Relaxed structures: P4/nmm LaCuOSe(100) on P4/nmm PbBrF(001)

1 cell of LaCuOSe(100) on 2 of PbBrF(001), with [010] along [100]; the film is strained by +3.3% and −4.6% in the plane and +1.1% along its normal. The learned potential PET-MAD placed the film on the substrate, for up to three pairs of terminations. DFT then relaxed up to 6 Å on each side of the interface, with the rest of the substrate held and the rest of the film rigid, and the same atoms of each slab alone.

The interface (12 Br, 9 Cu, 12 F, 9 La, 9 O, 12 Pb and 9 Se atoms), relaxed in r2SCAN+rVV10:
72
Lattice="4.1742 0 0 0 8.3485 0 0 0 53.76" pbc="T T F"
Br 2.091 0.005 7.098
Br 2.091 4.18 7.098
Pb 4.17 2.081 8.374
Pb 4.17 6.255 8.374
F 0.002 0.003 9.838
F 2.092 2.089 9.836
F 0.002 4.177 9.838
F 2.092 6.263 9.836
Pb 2.087 0.002 11.295
Pb 2.087 4.176 11.295
Br 0 2.087 12.507
Br 0 6.261 12.507
Br 2.087 0 14.767
Br 2.087 4.174 14.767
Pb 0 2.087 15.959
Pb 0 6.261 15.959
F 0 0 17.412
F 2.087 2.087 17.412
F 0 4.174 17.412
F 2.087 6.261 17.412
Pb 2.087 0 18.864
Pb 2.087 4.174 18.864
Br 0 2.087 20.056
Br 0 6.261 20.056
Br 2.087 0 22.316
Br 2.087 4.174 22.316
Pb 4.172 2.033 23.498
Pb 4.172 6.348 23.537
F 2.086 2.082 24.931
F 0 4.21 24.901
F 2.086 6.265 24.987
F 0.002 8.321 25.027
Pb 2.087 4.162 26.191
Pb 2.086 0.086 26.66
Br 0 2.158 27.472
Br 4.172 6.135 27.825
Se 2.082 0.51 29.968
O 4.159 3.803 30.276
La 2.073 4.787 30.313
Cu 4.171 7.885 30.609
La 4.159 2.35 32.094
O 2.072 3.49 32.179
Cu 2.082 7.776 32.194
Se 4.16 6.233 32.345
Se 2.065 0.728 34.249
O 4.157 3.459 34.235
La 2.071 4.64 34.279
Cu 4.149 7.716 34.321
La 4.157 2.276 36.295
O 2.07 3.449 36.295
Se 4.159 6.227 36.294
Cu 2.07 7.626 36.295
Se 2.07 0.682 38.338
O 4.157 3.46 38.337
La 2.07 4.632 38.337
Cu 4.157 7.631 38.337
La 4.157 2.276 40.38
O 2.07 3.449 40.38
Se 4.159 6.227 40.379
Cu 2.07 7.626 40.38
Cu 4.159 7.745 42.339
Se 2.071 0.765 42.392
La 2.071 4.629 42.383
O 4.16 3.451 42.454
Se 4.163 6.254 44.29
Cu 2.077 7.827 44.413
O 2.073 3.493 44.527
La 4.16 2.375 44.613
Cu 4.155 7.89 46.044
La 2.073 4.851 46.324
O 4.161 3.868 46.463
Se 2.068 0.489 46.657

The strained slab of P4/nmm LaCuOSe(100) alone (9 Cu, 9 La, 9 O and 9 Se atoms), relaxed in r2SCAN+rVV10:
36
Lattice="4.1742 0 0 0 8.3485 0 0 0 30.24" pbc="T T F"
Se 2.067 0.389 6.776
O 4.154 3.93 6.933
La 2.067 4.899 7.108
Cu 4.155 7.87 7.493
La 4.153 2.399 8.807
O 2.066 3.509 8.891
Cu 2.068 7.869 9.043
Se 4.154 6.199 9.189
O 4.153 3.439 10.983
Se 2.066 0.765 11.071
La 2.066 4.628 11.059
Cu 4.152 7.743 11.093
La 4.153 2.278 13.077
O 2.065 3.451 13.077
Se 4.154 6.229 13.076
Cu 2.066 7.628 13.077
Se 2.065 0.684 15.12
O 4.153 3.462 15.119
La 2.066 4.634 15.119
Cu 4.153 7.633 15.119
La 4.153 2.278 17.162
O 2.065 3.451 17.162
Se 4.154 6.229 17.161
Cu 2.066 7.628 17.162
Cu 4.155 7.747 19.121
Se 2.066 0.767 19.174
O 4.155 3.453 19.236
La 2.066 4.631 19.165
Se 4.159 6.256 21.072
Cu 2.073 7.829 21.195
O 2.068 3.495 21.309
La 4.156 2.377 21.395
Cu 4.151 7.892 22.826
La 2.068 4.853 23.106
O 4.157 3.87 23.245
Se 2.064 0.491 23.439
